Relaxed structures: Pnma LaBO3(011) on P42/mnm SnO2(101)

1 cell of LaBO3(011) on 2 of SnO2(101), with [100] along [10-1]; the film is strained by −1.3% and −1.9% in the plane and +1.3% along its normal. The learned potential PET-MAD placed the film on the substrate, for up to three pairs of terminations. DFT then relaxed up to 6 Å on each side of the interface, with the rest of the substrate held and the rest of the film rigid, and the same atoms of each slab alone.

The interface (20 B, 20 La, 116 O and 28 Sn atoms), relaxed in r2SCAN+rVV10:
184
Lattice="0 5.7317 0 -9.5039 0 0 0 0 53.76" pbc="T T F"
O -8.627 0.989 6.857
O -3.876 0.989 6.857
O -8.009 3.851 6.856
O -3.257 3.851 6.856
Sn -7.309 2.227 7.729
Sn -2.557 2.227 7.729
Sn -9.322 5.092 7.73
Sn -4.57 5.092 7.73
O -6.218 0.513 8.428
O -1.466 0.513 8.428
O -5.663 3.379 8.43
O -0.911 3.379 8.43
O -8.049 2.027 9.611
O -3.297 2.027 9.611
O -8.584 4.892 9.612
O -3.832 4.892 9.612
Sn -7.097 0.357 10.337
Sn -2.345 0.357 10.337
Sn -4.784 3.222 10.337
Sn -0.032 3.222 10.337
O -5.679 1.568 11.158
O -0.927 1.568 11.158
O -6.204 4.433 11.156
O -1.452 4.433 11.156
O -8.052 0.232 12.185
O -3.3 0.232 12.185
O -8.58 3.098 12.185
O -3.828 3.098 12.185
Sn -4.752 1.436 12.997
Sn 0 1.436 12.997
Sn -7.128 4.302 12.997
Sn -2.376 4.302 12.997
O -6.204 2.64 13.809
O -1.452 2.64 13.809
O -5.676 5.506 13.809
O -0.923 5.506 13.809
O -8.58 1.306 14.842
O -3.828 1.306 14.842
O -8.052 4.172 14.842
O -3.3 4.172 14.842
Sn -7.128 2.51 15.654
Sn -2.376 2.51 15.654
Sn -4.752 5.376 15.654
Sn 0 5.376 15.654
O -6.204 0.848 16.466
O -1.452 0.848 16.466
O -5.676 3.714 16.466
O -0.923 3.714 16.466
O -8.052 2.38 17.499
O -3.3 2.38 17.499
O -8.58 5.246 17.499
O -3.828 5.246 17.499
Sn -7.128 0.718 18.311
Sn -2.376 0.718 18.311
Sn -4.752 3.584 18.311
Sn 0 3.584 18.311
O -5.676 1.922 19.123
O -0.923 1.922 19.123
O -6.204 4.788 19.123
O -1.452 4.788 19.123
O -3.312 0.589 20.146
O -8.039 0.608 20.162
O -3.852 3.442 20.17
O -8.584 3.484 20.164
Sn -9.488 1.808 20.956
Sn -4.759 1.751 20.983
Sn -7.116 4.699 20.98
Sn -2.426 4.666 20.954
O -0.939 0.13 21.706
O -6.249 2.97 21.655
O -1.478 2.997 21.683
O -5.646 0.107 21.825
O -8.606 1.619 22.841
O -3.849 1.667 22.869
O -8.066 4.505 22.863
O -3.276 4.559 22.881
Sn -7.041 2.787 23.485
Sn -2.332 2.826 23.511
Sn -0.155 5.638 23.558
Sn -4.782 5.701 23.829
O -0.906 3.989 24.346
O -6.231 1.253 24.397
O -1.376 1.275 24.371
O -5.651 3.961 24.361
O -4.017 0.487 25.671
O -7.861 2.045 26.34
O -3.071 3.258 26.264
La -0.692 2.545 26.378
La -5.437 2.557 26.426
O -9.104 4.705 26.769
B -3.301 0.582 26.879
O -1.965 0.45 27.022
O -6.665 4.654 27.009
B -7.946 4.595 27.458
B -3.046 3.504 27.618
B -7.853 1.777 27.678
O -4.045 0.98 27.993
O -4.187 3.772 28.328
O -9.036 1.622 28.363
O -6.708 1.818 28.425
O -1.902 3.337 28.375
O -8.093 4.493 28.875
La -0.832 5.442 28.984
La -5.756 5.402 29.096
La -3.396 2.559 30.448
La -8.154 2.631 30.506
O -1.014 1.637 30.64
O -5.729 3.459 30.652
O -7.076 0.584 31.17
O -2.323 4.619 31.167
O -4.712 0.59 31.259
O -9.464 4.517 31.251
B -5.924 0.651 31.896
B -1.172 4.509 31.892
B -1.018 1.646 32.019
B -5.769 3.517 32.023
O -9.368 1.714 32.742
O -2.228 1.704 32.657
O -4.617 3.406 32.745
O -6.979 3.515 32.666
O -5.958 0.647 33.275
O -1.199 4.542 33.27
La -8.302 5.405 33.44
La -3.551 5.493 33.431
La -6.032 2.538 34.88
La -1.281 2.625 34.873
O -3.625 1.651 35.038
O -8.385 3.485 35.041
O -0.213 0.584 35.568
O -2.601 4.517 35.648
O -4.964 4.619 35.564
O -7.353 0.59 35.656
B -8.564 0.651 36.293
B -3.812 4.509 36.289
B -3.658 1.646 36.416
B -8.41 3.517 36.42
O -4.869 1.704 37.054
O -2.505 1.714 37.14
O -7.258 3.406 37.142
O -0.116 3.515 37.064
O -8.598 0.647 37.672
O -3.84 4.542 37.668
La -1.439 5.405 37.837
La -6.192 5.493 37.828
La -8.673 2.538 39.277
La -3.922 2.625 39.271
O -6.266 1.651 39.435
O -1.522 3.485 39.438
O -2.853 0.584 39.965
O -5.242 4.517 40.045
O -7.604 4.619 39.962
O -0.489 0.59 40.054
B -1.701 0.651 40.691
B -6.453 4.509 40.686
B -6.299 1.646 40.813
B -1.546 3.517 40.817
O -7.51 1.704 41.452
O -5.145 1.714 41.537
O -0.394 3.406 41.54
O -2.757 3.515 41.461
O -1.735 0.626 42.066
O -6.487 4.548 42.062
La -4.079 5.386 42.24
La -8.831 5.51 42.23
La -6.548 2.602 43.681
La -1.794 2.56 43.68
O -8.922 1.689 43.805
O -4.174 3.461 43.809
O -5.43 0.555 44.442
O -0.677 4.609 44.432
O -3.072 0.608 44.482
O -7.823 4.557 44.477
B -4.264 0.605 45.177
B -8.942 1.643 45.207
B -4.192 3.516 45.211
B -9.016 4.559 45.169
O -7.729 1.655 45.828
O -0.671 1.656 45.796
O -5.424 3.511 45.803
O -2.98 3.51 45.833
La -6.619 5.421 46.399
La -1.867 5.473 46.397
O -4.271 0.448 46.531
O -9.026 4.711 46.524

The strained slab of Pnma LaBO3(011) alone (20 B, 20 La and 60 O atoms), relaxed in r2SCAN+rVV10:
100
Lattice="0 5.7317 0 -9.5039 0 0 0 0 33.6" pbc="T T F"
O -7.842 1.918 6.644
O -3.089 3.389 6.65
La -0.743 2.622 6.78
La -5.493 2.687 6.778
O -4.387 0.706 7.298
O -1.946 0.697 7.347
O -9.139 4.602 7.297
O -6.698 4.61 7.342
B -3.181 0.715 7.933
B -7.931 4.596 7.929
B -7.848 1.768 8.002
B -3.097 3.54 8.008
O -9.036 1.753 8.702
O -6.684 1.821 8.74
O -1.934 3.487 8.748
O -4.285 3.557 8.706
O -3.208 0.695 9.334
O -7.956 4.625 9.331
La -5.578 5.498 9.475
La -0.826 5.542 9.475
La -3.288 2.591 10.94
La -8.039 2.715 10.93
O -0.88 1.737 11.087
O -5.633 3.558 11.091
O -6.972 0.656 11.616
O -2.219 4.691 11.613
O -4.608 0.662 11.704
O -9.36 4.59 11.696
B -5.82 0.724 12.342
B -1.068 4.582 12.337
B -0.913 1.718 12.464
B -5.665 3.59 12.468
O -2.124 1.777 13.103
O -6.875 3.588 13.112
O -9.264 1.787 13.188
O -4.513 3.479 13.191
O -5.854 0.719 13.72
O -1.095 4.615 13.716
La -8.198 5.478 13.885
La -3.447 5.566 13.877
La -5.928 2.61 15.325
La -1.177 2.697 15.319
O -3.521 1.723 15.483
O -8.281 3.557 15.486
O -0.109 0.656 16.013
O -4.86 4.691 16.01
O -7.248 0.662 16.102
O -2.497 4.59 16.093
B -8.46 0.724 16.739
B -3.708 4.582 16.735
B -3.554 1.718 16.861
B -8.306 3.59 16.865
O -4.765 1.777 17.5
O -0.012 3.588 17.509
O -2.401 1.787 17.585
O -7.153 3.479 17.588
O -8.494 0.719 18.117
O -3.736 4.615 18.113
La -1.335 5.478 18.283
La -6.088 5.566 18.274
La -8.569 2.61 19.723
La -3.817 2.697 19.716
O -6.162 1.723 19.881
O -1.417 3.557 19.884
O -2.749 0.656 20.411
O -7.5 4.691 20.407
O -0.385 0.662 20.499
O -5.138 4.59 20.491
B -1.597 0.724 21.136
B -6.349 4.582 21.132
B -6.195 1.718 21.259
B -1.442 3.59 21.263
O -7.406 1.777 21.897
O -2.653 3.588 21.907
O -5.041 1.787 21.983
O -0.29 3.479 21.985
O -1.631 0.699 22.512
O -6.382 4.62 22.507
La -3.975 5.459 22.686
La -8.726 5.582 22.675
La -1.69 2.633 24.126
La -6.444 2.675 24.126
O -8.818 1.762 24.25
O -4.07 3.534 24.255
O -5.326 0.628 24.887
O -2.968 0.681 24.928
O -7.719 4.63 24.922
O -0.573 4.682 24.878
B -4.16 0.677 25.623
B -8.912 4.631 25.615
B -8.838 1.715 25.653
B -4.088 3.589 25.657
O -0.567 1.729 26.241
O -5.32 3.583 26.248
O -7.625 1.728 26.274
O -2.876 3.583 26.279
La -6.515 5.493 26.844
La -1.763 5.546 26.843
O -4.167 0.521 26.977
O -8.922 4.784 26.969
